Relaxed structures from a DFT study of one Co atom on free-standing monolayer h-BN with a 21.8° tilt boundary of pentagons and heptagons, with N-N bonds

They can include metastable forms and reference structures, such as a clean host or a free molecule. Learned potentials proposed many of the starting structures, and made any amorphous part.

A slab (B48CoN48, net moment 1 μB), relaxed in r2SCAN+rVV10:
97
Lattice="13.253 0 0 0 19.338 0 0 0 14" pbc="T T F"
N 2.926 19.326 5.722
N 9.55 19.327 5.728
B 10.411 1.097 5.845
N 5.161 0.704 5.904
N 11.788 0.704 5.883
B 3.789 1.095 5.858
B 3.79 18.217 5.853
B 10.413 18.221 5.868
N 5.162 18.612 5.901
N 11.787 18.612 5.907
B 1.544 19.299 6.036
B 8.155 19.328 5.995
N 7.588 1.352 6.148
B 6.178 1.673 6.14
N 3.3 2.388 6.088
N 9.923 2.386 6.084
N 3.297 16.928 6.085
N 9.922 16.934 6.109
B 6.178 17.644 6.145
B 12.803 17.637 6.135
N 0.96 17.948 6.133
N 0.958 1.344 6.213
B 12.783 1.676 6.156
B 8.496 2.512 6.241
B 1.873 16.792 6.231
N 7.588 17.968 6.158
B 1.886 2.525 6.286
N 5.685 3.05 6.337
N 12.308 3.052 6.34
N 5.684 16.269 6.343
N 12.309 16.265 6.338
B 8.497 16.808 6.258
B 4.275 3.398 6.372
B 10.893 3.398 6.37
B 4.272 15.921 6.371
B 10.896 15.922 6.382
N 8.028 3.845 6.53
N 1.401 3.854 6.532
N 1.401 15.462 6.516
N 8.027 15.474 6.543
B 6.616 4.123 6.59
B 13.241 4.128 6.591
B 6.616 15.196 6.598
B 13.242 15.191 6.584
N 3.791 4.711 6.702
N 10.416 4.711 6.698
N 3.791 14.606 6.697
N 10.416 14.608 6.709
B 2.357 4.92 6.773
B 8.98 4.913 6.772
B 2.356 14.4 6.765
B 8.98 14.407 6.783
N 6.147 5.463 6.885
N 12.773 5.465 6.881
B 4.742 5.774 6.949
B 11.367 5.775 6.946
B 4.742 13.544 6.949
N 6.147 13.856 6.891
N 12.773 13.852 6.883
B 11.367 13.544 6.951
N 1.876 6.224 7.126
N 8.502 6.219 7.128
N 1.876 13.095 7.125
N 8.502 13.1 7.137
B 0.454 6.52 7.173
B 7.081 6.517 7.175
N 10.903 7.111 7.25
B 0.454 12.799 7.173
B 7.081 12.802 7.181
N 4.278 7.111 7.253
N 4.278 12.206 7.252
N 10.904 12.207 7.255
B 2.851 7.244 7.42
B 9.476 7.242 7.418
B 5.188 8.254 7.441
B 11.813 8.254 7.439
B 5.188 11.065 7.442
B 11.813 11.065 7.44
B 2.85 12.075 7.419
B 9.476 12.076 7.423
N 6.597 7.868 7.474
N 13.223 7.869 7.473
N 13.223 11.449 7.473
N 6.597 11.45 7.477
N 4.638 9.659 7.576
N 11.264 9.658 7.574
B 0.967 8.829 7.802
B 7.593 8.829 7.799
B 3.198 9.659 7.807
B 9.823 9.659 7.804
B 0.967 10.489 7.802
B 7.593 10.488 7.801
N 2.366 8.483 7.864
N 8.992 8.482 7.859
N 2.366 10.835 7.863
N 8.992 10.834 7.862
Co 1.169 1.008 8.278

A slab (B48CoN48, net moment 1 μB), relaxed in r2SCAN+rVV10:
97
Lattice="13.253 0 0 0 19.338 0 0 0 14" pbc="T T F"
N 2.936 0 5.93
N 9.548 0.006 5.865
B 10.415 1.114 6.005
B 10.405 18.243 6.037
N 5.169 0.714 6.119
N 11.791 0.723 6.06
B 3.797 1.107 6.069
B 3.797 18.231 6.063
N 5.169 18.624 6.115
N 11.79 18.633 6.106
B 1.542 0.002 6.191
B 8.16 0.005 6.176
N 0.967 1.359 6.348
N 7.595 1.363 6.34
B 6.185 1.683 6.347
B 12.812 1.685 6.327
N 3.303 2.393 6.303
N 9.927 2.4 6.253
N 3.306 16.941 6.296
N 9.928 16.949 6.307
N 0.979 17.978 6.34
B 1.877 2.52 6.45
B 8.503 2.524 6.426
B 1.882 16.816 6.445
B 6.185 17.657 6.357
B 12.827 17.666 6.371
N 7.595 17.981 6.362
N 5.69 3.057 6.547
N 12.317 3.058 6.525
N 12.319 16.274 6.522
B 8.494 16.821 6.47
B 4.278 3.402 6.583
B 10.904 3.404 6.554
B 4.28 15.934 6.586
B 10.898 15.921 6.589
N 5.692 16.281 6.558
N 1.407 3.853 6.734
N 8.034 3.854 6.726
N 1.409 15.483 6.739
N 8.034 15.485 6.749
B 6.622 4.13 6.793
B 13.248 4.13 6.786
B 0.003 15.196 6.796
B 6.621 15.208 6.809
N 3.797 4.717 6.908
N 10.423 4.716 6.893
N 3.798 14.62 6.915
N 10.419 14.605 6.887
B 2.361 4.918 6.978
B 8.988 4.92 6.968
B 2.363 14.416 6.985
B 8.985 14.412 6.978
N 6.153 5.47 7.088
N 12.78 5.469 7.081
B 11.374 5.779 7.143
B 11.373 13.547 7.141
N 6.153 13.867 7.099
N 12.78 13.863 7.085
B 4.748 5.78 7.152
B 4.748 13.555 7.161
N 1.881 6.226 7.33
N 8.509 6.226 7.327
N 1.882 13.109 7.338
N 8.507 13.106 7.332
B 0.46 6.523 7.373
B 7.087 6.524 7.375
N 10.91 7.117 7.448
N 10.91 12.212 7.445
B 0.462 12.808 7.379
B 7.086 12.81 7.383
N 4.284 7.118 7.453
N 4.284 12.217 7.46
B 2.856 7.249 7.618
B 9.483 7.248 7.615
B 5.194 8.26 7.639
B 11.82 8.259 7.635
B 5.193 11.073 7.643
B 11.821 11.07 7.635
B 2.857 12.085 7.625
B 9.482 12.083 7.616
N 6.604 7.875 7.672
N 13.23 7.875 7.669
N 6.603 11.458 7.677
N 13.23 11.457 7.672
N 4.644 9.667 7.774
N 11.271 9.665 7.769
B 0.973 8.836 7.994
B 7.6 8.836 7.996
B 3.203 9.666 8.001
B 9.83 9.665 7.998
B 0.973 10.496 7.996
B 7.6 10.496 7.997
N 2.371 8.491 8.056
N 8.999 8.49 8.055
N 2.371 10.842 8.059
N 8.999 10.842 8.056
Co 11.391 17.588 8.135

A slab (B48CoN48, net moment 1 μB), relaxed in r2SCAN+rVV10:
97
Lattice="13.253 0 0 0 19.338 0 0 0 14" pbc="T T F"
N 2.929 -0.001 5.722
N 9.553 19.336 5.726
B 10.413 18.228 5.843
N 5.165 0.713 5.9
N 11.791 0.713 5.904
B 3.793 1.108 5.851
B 10.416 1.104 5.865
B 3.792 18.23 5.86
N 5.163 18.622 5.905
N 11.791 18.622 5.881
B 1.547 0.027 6.035
B 8.158 19.336 5.993
N 0.963 1.378 6.13
B 6.181 1.681 6.142
B 12.805 1.688 6.132
N 3.3 2.397 6.081
N 9.925 2.391 6.105
N 3.303 16.938 6.09
N 9.925 16.94 6.084
B 6.181 17.653 6.14
N 7.591 17.974 6.147
N 7.591 1.358 6.155
B 1.876 2.534 6.227
B 8.499 16.814 6.241
B 12.786 17.649 6.155
N 0.961 17.981 6.212
B 8.499 2.518 6.254
N 5.687 3.057 6.339
N 12.312 3.061 6.334
N 5.688 16.276 6.339
N 12.311 16.274 6.34
B 1.889 16.8 6.286
B 4.275 3.405 6.367
B 10.899 3.404 6.378
B 4.278 15.928 6.374
B 10.896 15.928 6.37
N 1.404 3.864 6.512
N 8.03 3.852 6.539
N 1.404 15.471 6.532
N 8.031 15.48 6.531
B 6.619 4.13 6.593
B 13.245 4.135 6.579
B 6.619 15.203 6.591
B 13.244 15.198 6.591
N 3.794 4.721 6.692
N 10.419 4.718 6.705
N 3.794 14.615 6.703
N 10.419 14.615 6.698
B 2.358 4.926 6.76
B 8.983 4.919 6.779
B 2.36 14.406 6.774
B 8.983 14.413 6.772
N 6.15 5.47 6.886
N 12.776 5.473 6.878
B 4.745 5.782 6.944
B 11.37 5.782 6.947
B 11.37 13.551 6.946
N 6.15 13.863 6.886
N 12.776 13.86 6.882
B 4.745 13.551 6.95
N 1.879 6.231 7.121
N 8.505 6.226 7.133
N 1.879 13.102 7.127
N 8.505 13.107 7.129
B 0.457 6.527 7.168
B 7.084 6.524 7.177
N 4.281 7.12 7.248
N 10.907 12.214 7.25
B 0.457 12.806 7.173
B 7.084 12.809 7.176
N 10.907 7.119 7.251
N 4.281 12.214 7.253
B 9.479 7.249 7.42
B 2.853 7.251 7.415
B 5.191 8.261 7.438
B 11.816 8.261 7.437
B 5.191 11.072 7.44
B 11.816 11.072 7.438
B 2.854 12.081 7.42
B 9.479 12.084 7.418
N 6.6 7.876 7.474
N 13.226 7.877 7.47
N 6.6 11.458 7.474
N 13.226 11.456 7.473
N 4.641 9.667 7.575
N 11.267 9.667 7.572
B 0.97 8.837 7.799
B 7.596 8.837 7.799
B 3.2 9.666 7.805
B 9.826 9.667 7.802
B 0.97 10.496 7.801
B 7.596 10.496 7.799
N 2.369 8.49 7.86
N 8.995 8.491 7.859
N 2.369 10.842 7.863
N 8.995 10.843 7.859
Co 1.164 18.317 8.278

A slab (B48CoN48, net moment 1 μB), relaxed in r2SCAN+rVV10:
97
Lattice="13.253 0 0 0 19.338 0 0 0 14" pbc="T T F"
N 2.928 0.002 5.798
N 9.541 0.002 5.873
N 5.158 0.716 6.038
N 11.778 0.716 6.034
B 3.786 1.109 5.973
B 10.403 1.108 6.005
B 3.786 18.232 5.964
B 10.403 18.232 5.995
N 5.158 18.624 6.032
N 11.778 18.624 6.028
B 1.544 0.001 6.132
B 8.148 0.001 6.145
N 3.29 2.393 6.24
N 3.29 16.945 6.221
N 9.914 16.944 6.236
N 0.951 1.368 6.292
N 7.581 1.36 6.311
B 6.171 1.682 6.296
B 12.787 1.688 6.284
N 9.914 2.394 6.255
B 6.171 17.657 6.284
B 12.787 17.65 6.272
N 0.951 17.971 6.282
N 7.581 17.978 6.301
B 1.87 2.53 6.403
B 8.489 2.52 6.411
B 1.87 16.808 6.386
B 8.489 16.818 6.394
N 5.677 3.056 6.505
N 12.301 3.059 6.498
B 4.265 3.401 6.538
B 10.888 3.404 6.539
B 4.265 15.937 6.516
B 10.887 15.933 6.516
N 5.677 16.282 6.485
N 12.301 16.278 6.478
N 1.395 3.854 6.703
N 8.02 3.852 6.704
B 6.608 15.209 6.739
B 13.234 15.207 6.737
N 1.395 15.483 6.68
N 8.02 15.485 6.681
B 6.608 4.128 6.761
B 13.234 4.13 6.76
N 10.408 14.62 6.847
N 3.783 4.713 6.875
N 10.408 4.716 6.872
B 2.349 4.919 6.947
B 8.972 4.918 6.944
B 2.349 14.417 6.923
B 8.972 14.418 6.92
N 3.783 14.623 6.85
N 6.139 13.868 7.033
N 12.766 13.868 7.032
N 6.139 5.468 7.056
N 12.766 5.468 7.056
B 4.734 5.779 7.119
B 11.36 5.78 7.116
B 4.734 13.558 7.096
B 11.36 13.557 7.093
N 1.868 6.226 7.3
N 8.494 6.226 7.297
B 0.447 6.524 7.342
B 7.073 6.524 7.34
B 0.447 12.814 7.321
B 7.073 12.813 7.32
N 1.868 13.111 7.277
N 8.494 13.111 7.273
N 4.27 7.118 7.416
N 10.896 7.119 7.413
N 4.27 12.22 7.398
N 10.896 12.219 7.395
B 2.842 7.25 7.581
B 9.469 7.25 7.578
N 6.589 7.877 7.63
N 13.216 7.877 7.631
B 5.179 8.262 7.595
B 11.806 8.262 7.594
B 5.179 11.077 7.584
B 11.806 11.076 7.584
N 6.589 11.462 7.616
N 13.216 11.462 7.617
B 2.842 12.088 7.564
B 9.469 12.088 7.56
N 4.63 9.67 7.722
N 11.257 9.67 7.721
B 0.959 8.841 7.949
B 7.585 8.841 7.947
B 3.19 9.671 7.949
B 9.816 9.671 7.947
B 0.959 10.5 7.942
B 7.585 10.5 7.94
N 2.358 8.495 8.011
N 8.984 8.495 8.009
N 2.358 10.846 8.001
N 8.984 10.846 7.999
Co 1.04 19.331 8.202

A slab (B48CoN48, net moment 3 μB), relaxed in r2SCAN+rVV10:
97
Lattice="13.253 0 0 0 19.338 0 0 0 14" pbc="T T F"
Co 12.344 19.335 4.975
N 11.806 1.253 6.076
N 11.788 18.071 6.059
N 9.628 -0.001 6.531
B 10.448 1.2 6.566
B 10.44 18.131 6.564
N 2.912 0.001 6.788
B 1.482 0.003 6.907
B 3.785 1.106 6.946
B 12.783 1.881 6.899
B 12.774 17.457 6.884
B 3.785 18.233 6.93
B 8.245 0.001 7.002
N 5.165 0.715 7.005
N 0.921 1.401 7.032
N 0.916 17.94 7.003
N 5.164 18.624 6.999
N 7.629 1.338 7.242
N 3.296 2.395 7.193
N 9.946 2.36 7.236
N 3.294 16.941 7.159
N 9.941 16.98 7.248
N 7.626 18.003 7.248
B 6.205 1.659 7.259
B 1.862 2.529 7.3
B 1.86 16.807 7.267
B 6.204 17.679 7.256
B 8.527 2.489 7.429
B 8.523 16.852 7.438
N 5.701 3.033 7.503
N 12.316 3.105 7.533
B 4.283 3.386 7.524
B 4.281 15.95 7.497
N 12.313 16.235 7.527
N 5.699 16.304 7.488
B 10.897 3.39 7.584
B 10.894 15.95 7.589
N 1.409 3.852 7.686
N 1.407 15.485 7.656
N 8.047 3.811 7.788
B 0.003 4.14 7.832
B 6.633 4.097 7.803
N 3.803 14.636 7.849
B 0.001 15.198 7.815
B 6.63 15.241 7.797
N 8.043 15.529 7.794
N 3.804 4.699 7.876
B 2.366 14.43 7.931
N 10.421 4.682 7.999
B 2.368 4.906 7.959
N 10.418 14.658 8.005
B 8.987 4.884 8.052
N 6.162 5.443 8.093
B 4.756 5.762 8.133
B 4.754 13.575 8.115
N 6.16 13.895 8.084
B 8.985 14.456 8.057
N 12.785 5.459 8.186
B 11.375 5.753 8.244
B 11.374 13.587 8.242
N 12.784 13.88 8.175
N 1.89 6.211 8.346
N 1.889 13.127 8.323
N 8.509 6.2 8.383
B 0.469 6.517 8.427
B 7.09 6.503 8.387
N 4.292 7.106 8.422
N 4.29 12.231 8.407
B 0.468 12.822 8.412
B 7.088 12.836 8.384
N 8.507 13.139 8.385
N 10.913 7.1 8.518
N 10.912 12.24 8.518
B 2.866 7.241 8.599
B 9.482 7.234 8.649
N 6.606 7.866 8.641
B 5.199 8.255 8.596
B 5.198 11.084 8.59
N 6.604 11.474 8.639
B 2.865 12.098 8.583
N 13.236 7.872 8.704
B 11.823 8.253 8.677
N 4.654 9.67 8.715
B 11.822 11.086 8.674
N 13.235 11.467 8.695
B 9.48 12.106 8.65
N 11.274 9.67 8.788
B 7.597 8.839 8.944
B 3.215 9.67 8.946
B 7.596 10.501 8.944
N 2.385 8.493 9.017
N 8.993 8.495 9.024
B 0.986 8.841 8.982
B 9.827 9.67 8.981
B 0.985 10.5 8.977
N 2.384 10.847 9.008
N 8.992 10.845 9.025

A slab (B48CoN48, net moment 1 μB), relaxed in r2SCAN+rVV10:
97
Lattice="13.253 0 0 0 19.338 0 0 0 14" pbc="T T F"
Co 0.154 0.807 5.156
N 2.926 19.329 6.603
B 10.419 1.105 6.733
N 9.558 19.331 6.674
N 11.815 0.704 6.771
B 3.783 1.091 6.8
B 3.785 18.221 6.753
N 5.161 18.612 6.836
B 1.51 19.318 6.817
N 5.159 0.703 6.866
B 10.414 18.231 6.892
N 11.788 18.613 6.944
B 8.16 19.334 6.948
N 9.932 2.394 6.986
N 3.298 16.927 6.999
N 7.593 1.357 7.084
B 6.177 1.671 7.096
B 12.806 1.697 7.14
N 3.297 2.378 7.085
B 12.813 17.638 7.148
B 6.177 17.651 7.102
N 0.964 17.949 7.091
N 7.589 17.979 7.141
N 0.962 1.355 7.169
B 8.502 2.516 7.167
B 1.875 16.798 7.18
N 9.924 16.954 7.172
B 1.882 2.515 7.263
N 5.686 3.045 7.314
B 10.896 3.401 7.327
B 4.272 15.925 7.312
N 5.686 16.273 7.3
B 8.495 16.821 7.277
N 12.307 3.056 7.351
B 4.273 3.387 7.368
B 10.898 15.94 7.436
N 12.311 16.277 7.385
N 8.033 3.845 7.479
N 1.405 15.471 7.502
N 1.404 3.838 7.57
B 6.618 4.118 7.556
B 13.245 4.122 7.614
B 6.615 15.204 7.576
B 13.247 15.2 7.6
N 8.027 15.485 7.553
N 3.793 4.699 7.713
N 10.417 4.71 7.67
B 8.981 4.913 7.73
B 2.358 14.406 7.737
N 3.793 14.611 7.657
N 10.417 14.623 7.747
B 2.359 4.906 7.797
B 8.98 14.42 7.8
N 6.15 5.457 7.861
N 12.776 5.46 7.898
B 4.744 5.766 7.941
B 11.369 5.771 7.936
B 4.742 13.549 7.913
N 6.148 13.861 7.864
N 12.775 13.862 7.896
B 11.37 13.554 7.969
N 1.878 6.213 8.145
N 8.503 6.218 8.093
B 7.082 6.515 8.142
N 1.878 13.1 8.102
N 8.502 13.107 8.135
B 0.457 6.515 8.185
N 4.28 7.105 8.242
N 10.906 7.109 8.232
N 4.28 12.209 8.216
B 0.457 12.804 8.162
B 7.081 12.808 8.161
N 10.905 12.213 8.257
B 2.854 7.239 8.416
B 9.477 7.241 8.386
N 6.598 7.867 8.438
B 5.189 8.252 8.412
B 11.816 8.253 8.425
B 5.189 11.067 8.406
B 11.815 11.068 8.428
N 6.598 11.453 8.448
B 2.853 12.078 8.384
B 9.477 12.082 8.415
N 13.225 7.867 8.47
N 4.641 9.659 8.543
N 13.226 11.452 8.456
N 11.266 9.66 8.556
N 2.369 8.485 8.844
N 8.991 8.483 8.823
B 0.971 8.831 8.784
B 7.593 8.829 8.76
B 3.201 9.661 8.774
B 9.824 9.659 8.775
B 0.971 10.49 8.773
B 7.593 10.489 8.767
N 2.369 10.836 8.826
N 8.991 10.834 8.835

A slab (B48CoN48, net moment 1 μB), relaxed in r2SCAN+rVV10:
97
Lattice="13.253 0 0 0 19.338 0 0 0 14" pbc="T T F"
N 8.985 8.528 5.44
N 2.381 8.527 5.462
B 0.981 8.877 5.509
B 7.589 8.87 5.539
B 9.819 9.7 5.545
N 2.378 10.88 5.528
B 3.209 9.703 5.562
B 0.978 10.532 5.56
B 7.59 10.529 5.611
N 8.987 10.876 5.554
B 9.473 7.258 5.784
N 6.599 7.893 5.833
N 13.231 7.911 5.788
B 11.814 8.281 5.814
N 4.646 9.695 5.807
N 11.263 9.69 5.754
N 10.904 7.122 5.917
B 2.863 7.277 5.886
B 5.194 8.284 5.901
B 11.814 11.092 5.946
N 13.227 11.474 5.915
N 8.5 6.219 6.031
B 0.466 6.559 6.043
B 5.191 11.099 5.983
N 6.599 11.483 5.967
B 2.857 12.107 6.014
B 9.474 12.102 6.033
B 11.367 5.768 6.122
N 1.887 6.248 6.137
B 7.083 6.527 6.064
N 4.287 7.136 6.07
N 12.781 5.494 6.223
N 4.283 12.237 6.195
N 10.903 12.224 6.194
N 10.413 4.676 6.255
B 8.977 4.886 6.283
B 0.457 12.81 6.271
B 7.083 12.829 6.293
N 1.879 13.115 6.331
B 10.892 3.334 6.444
N 6.156 5.468 6.37
B 4.752 5.792 6.351
N 8.502 13.119 6.353
N 12.329 3.087 6.485
B 0.006 4.163 6.468
B 2.367 4.942 6.506
B 4.747 13.571 6.524
N 8.036 3.814 6.56
B 6.626 4.114 6.626
N 3.8 4.73 6.61
B 11.364 13.548 6.559
N 12.773 13.841 6.61
N 6.152 13.883 6.594
N 9.939 2.273 6.683
N 1.405 3.874 6.717
B 2.357 14.413 6.727
B 12.793 1.755 6.766
B 8.514 2.462 6.788
B 8.979 14.414 6.758
N 3.794 14.628 6.787
N 11.852 0.74 6.896
N 5.696 3.052 6.948
N 10.41 14.599 6.874
B 6.624 15.223 6.905
B 4.281 3.416 6.957
B 13.241 15.156 6.975
N 1.398 15.456 7.02
N 8.038 15.49 6.997
B 10.475 1.016 7.106
N 7.615 1.331 7.097
B 1.868 2.565 7.118
B 4.272 15.948 7.106
N 5.689 16.298 7.143
N 0.92 1.399 7.232
B 6.198 1.671 7.172
N 3.288 2.427 7.297
B 10.884 15.885 7.313
N 12.305 16.174 7.345
B 1.853 16.797 7.298
B 8.52 16.816 7.337
B 6.192 17.677 7.332
N 3.286 16.955 7.377
N 7.615 17.985 7.374
B 8.233 19.335 7.416
N 5.156 0.737 7.482
B 3.776 1.13 7.532
N 0.909 17.926 7.476
N 5.153 18.644 7.499
B 1.482 19.316 7.493
N 9.929 16.921 7.627
B 3.776 18.252 7.569
N 2.899 0.024 7.681
N 9.645 0.017 7.717
B 12.768 17.482 7.779
B 10.465 18.188 8.02
N 11.825 18.273 8.528
Co 12.649 0.544 8.56

A slab (B48CoN48, net moment 1 μB), relaxed in r2SCAN+rVV10:
97
Lattice="13.253 0 0 0 19.338 0 0 0 14" pbc="T T F"
N 2.936 19.324 5.929
N 9.548 19.319 5.865
B 10.405 1.081 6.037
B 10.415 18.211 6.004
N 5.169 0.701 6.114
N 11.79 0.691 6.105
B 3.797 1.094 6.062
B 3.797 18.218 6.067
N 5.169 18.611 6.117
N 11.791 18.602 6.058
B 1.542 19.323 6.189
B 8.16 19.32 6.175
N 0.979 1.346 6.338
N 3.306 2.383 6.296
N 9.928 2.375 6.306
N 3.303 16.931 6.301
N 9.927 16.925 6.252
B 6.185 17.642 6.345
B 12.812 17.639 6.325
N 0.967 17.965 6.346
N 7.595 17.962 6.339
N 7.595 1.343 6.361
B 6.185 1.667 6.356
B 12.827 1.658 6.37
B 1.882 2.508 6.444
B 1.877 16.805 6.448
B 8.503 16.8 6.425
B 8.494 2.503 6.469
N 12.32 3.051 6.519
N 5.69 16.268 6.545
N 12.317 16.266 6.522
N 5.692 3.043 6.557
B 4.28 3.39 6.586
B 10.898 3.403 6.587
B 4.278 15.922 6.58
B 10.904 15.92 6.552
N 1.409 3.842 6.738
N 8.034 3.839 6.748
N 1.407 15.472 6.732
N 8.034 15.47 6.725
B 0.003 4.128 6.794
B 6.621 4.117 6.808
B 6.622 15.195 6.791
B 13.248 15.194 6.784
N 3.798 4.705 6.915
N 10.419 4.72 6.886
N 3.797 14.608 6.906
N 10.423 14.608 6.891
B 2.363 4.909 6.984
B 8.985 4.913 6.977
B 2.361 14.406 6.975
B 8.988 14.405 6.966
N 6.153 5.458 7.098
N 12.78 5.462 7.083
B 11.373 5.777 7.14
B 11.374 13.545 7.141
N 6.153 13.855 7.087
N 12.78 13.855 7.079
B 4.748 5.769 7.16
B 4.748 13.544 7.15
N 1.882 6.215 7.337
N 8.507 6.218 7.331
N 1.881 13.099 7.327
N 8.509 13.099 7.325
B 0.462 6.516 7.378
B 7.086 6.515 7.382
N 10.91 7.113 7.444
N 10.91 12.208 7.446
B 0.46 12.801 7.371
B 7.087 12.801 7.373
N 4.284 7.108 7.459
N 4.284 12.206 7.451
B 2.857 7.239 7.623
B 9.482 7.242 7.615
B 5.193 8.251 7.642
B 11.821 8.254 7.634
B 5.194 11.064 7.637
B 11.82 11.066 7.633
B 2.856 12.076 7.616
B 9.483 12.076 7.613
N 6.603 7.866 7.676
N 13.23 7.867 7.67
N 6.604 11.449 7.67
N 13.23 11.45 7.667
N 4.644 9.658 7.773
N 11.271 9.659 7.767
B 0.973 8.829 7.995
B 7.6 8.829 7.996
B 3.203 9.658 8
B 9.83 9.659 7.996
B 0.973 10.488 7.992
B 7.6 10.488 7.994
Co 11.396 1.737 8.135
N 2.371 8.482 8.058
N 8.999 8.483 8.055
N 2.371 10.834 8.054
N 8.999 10.835 8.053

A slab (B48CoN48, net moment 1 μB), relaxed in r2SCAN+rVV10:
97
Lattice="13.253 0 0 0 19.338 0 0 0 14" pbc="T T F"
N 2.951 0 5.893
N 9.566 0 5.864
N 11.808 0.72 6.036
B 3.813 1.109 6.02
B 10.42 1.112 5.999
B 3.813 18.232 6.046
B 10.42 18.228 6.02
N 11.808 18.62 6.049
N 5.185 0.716 6.077
N 5.185 18.625 6.093
B 1.56 0.002 6.165
B 8.173 0.002 6.159
N 3.321 2.398 6.25
N 9.943 2.4 6.238
N 0.99 1.362 6.315
N 7.611 1.363 6.315
B 6.2 1.686 6.309
N 3.321 16.948 6.301
N 9.943 16.944 6.278
B 6.2 17.659 6.338
N 0.991 17.983 6.343
N 7.611 17.981 6.337
B 12.836 1.687 6.35
B 1.897 2.525 6.41
B 8.517 2.525 6.403
B 8.517 16.82 6.442
B 12.835 17.659 6.384
N 5.707 3.061 6.502
N 12.333 3.06 6.514
B 4.295 3.408 6.533
B 10.921 3.407 6.535
B 1.897 16.822 6.457
B 4.295 15.941 6.59
B 10.921 15.941 6.586
N 5.707 16.286 6.552
N 12.333 16.287 6.563
N 1.425 3.856 6.702
N 8.05 3.857 6.692
N 8.05 15.491 6.746
B 0.013 4.133 6.763
B 6.638 4.135 6.751
B 0.013 15.216 6.818
B 6.638 15.214 6.807
N 1.425 15.494 6.761
N 3.813 4.722 6.862
N 10.44 4.72 6.862
B 2.378 4.923 6.938
B 9.004 4.924 6.932
N 3.813 14.629 6.926
N 10.44 14.629 6.92
N 6.17 5.475 7.044
N 12.796 5.474 7.05
B 2.378 14.427 7
B 9.004 14.425 6.99
B 4.764 5.786 7.108
B 11.391 5.784 7.111
N 6.17 13.875 7.102
N 12.797 13.875 7.107
B 4.764 13.563 7.165
B 11.391 13.564 7.165
N 1.898 6.231 7.29
N 8.525 6.231 7.285
B 0.477 6.529 7.338
B 7.104 6.529 7.333
N 1.899 13.118 7.348
N 8.525 13.118 7.341
N 4.301 7.123 7.412
N 10.927 7.122 7.413
B 0.477 12.819 7.389
B 7.104 12.819 7.383
N 4.301 12.224 7.458
N 10.927 12.224 7.456
B 2.873 7.253 7.578
B 9.499 7.253 7.576
N 6.62 7.88 7.633
N 13.246 7.879 7.636
B 5.21 8.265 7.604
B 11.837 8.264 7.605
B 5.21 11.079 7.63
B 11.837 11.079 7.631
B 2.873 12.092 7.624
B 9.499 12.092 7.619
N 4.661 9.671 7.749
N 11.288 9.671 7.749
N 6.62 11.464 7.667
N 13.246 11.464 7.67
N 2.388 8.493 8.02
N 9.015 8.493 8.017
B 0.99 8.84 7.964
B 7.616 8.84 7.961
B 3.22 9.669 7.976
B 9.847 9.669 7.974
B 0.99 10.499 7.982
B 7.617 10.499 7.978
N 2.389 10.845 8.046
N 9.015 10.845 8.043
Co 11.913 0.002 8.136

A slab (B48CoN48, net moment 1 μB), relaxed in r2SCAN+rVV10:
97
Lattice="13.253 0 0 0 19.338 0 0 0 14" pbc="T T F"
B 12.79 17.485 5.808
N 11.848 18.513 5.793
N 12.335 16.101 5.917
B 10.891 15.86 6.049
N 9.934 16.944 5.999
B 10.493 18.259 6.138
N 2.91 0.033 6.222
B 3.79 18.263 6.218
B 0.01 15.078 6.296
B 1.883 16.774 6.299
B 8.529 16.81 6.29
N 3.304 16.95 6.26
N 0.925 17.927 6.264
N 5.167 18.646 6.321
B 1.496 0.029 6.403
N 5.172 0.729 6.443
B 3.792 1.121 6.434
N 10.421 14.545 6.412
N 1.415 15.416 6.381
B 4.295 15.929 6.437
N 5.706 16.285 6.436
B 6.213 17.676 6.393
N 7.635 17.984 6.428
N 8.046 15.458 6.46
N 12.79 13.766 6.646
B 8.992 14.372 6.609
B 6.637 15.194 6.583
B 6.214 1.661 6.747
N 3.295 2.395 6.707
B 11.374 13.492 6.725
B 2.377 14.369 6.669
N 3.811 14.593 6.657
B 8.262 19.316 6.682
N 0.924 1.364 6.786
B 1.862 2.527 6.837
N 9.699 19.276 6.789
N 7.631 1.322 6.862
N 5.705 3.042 6.943
B 4.762 13.538 6.93
N 6.164 13.851 6.857
B 4.288 3.4 6.956
N 1.892 13.071 7.038
N 8.517 13.084 7.034
B 8.532 2.476 7.08
N 12.32 3.11 7.116
N 1.412 3.877 7.086
B 0.471 12.765 7.077
B 12.793 1.743 7.23
B 10.903 3.392 7.245
N 8.049 3.841 7.171
B 6.637 4.125 7.163
B 0.004 4.183 7.156
N 3.809 4.729 7.227
N 10.914 12.197 7.176
B 7.098 12.803 7.156
B 10.505 1.01 7.316
N 9.95 2.317 7.252
N 10.423 4.737 7.315
B 2.373 4.943 7.276
N 12.787 5.532 7.339
N 4.295 12.216 7.283
B 8.989 4.93 7.357
N 6.165 5.484 7.381
B 4.76 5.801 7.421
B 11.378 5.819 7.421
B 2.867 12.09 7.443
B 9.491 12.087 7.39
B 11.825 11.086 7.498
N 13.238 11.462 7.519
N 1.894 6.269 7.565
N 8.511 6.261 7.602
B 0.473 6.582 7.582
B 7.093 6.556 7.622
N 10.913 7.168 7.637
B 5.204 11.094 7.559
N 6.614 11.479 7.553
Co 12.614 18.545 7.595
N 4.295 7.153 7.654
B 11.828 8.312 7.746
N 11.854 0.84 7.815
B 2.868 7.297 7.817
B 9.488 7.3 7.821
N 6.611 7.923 7.841
N 13.24 7.939 7.817
B 5.203 8.302 7.773
N 4.652 9.71 7.811
N 11.274 9.713 7.777
B 9.837 9.729 8.024
B 0.981 10.552 7.97
B 7.611 10.554 7.962
N 2.38 10.904 8.008
N 9.01 10.907 7.979
B 0.985 8.905 8.111
B 7.608 8.902 8.107
B 3.213 9.726 8.052
N 2.384 8.558 8.207
N 9.007 8.563 8.197
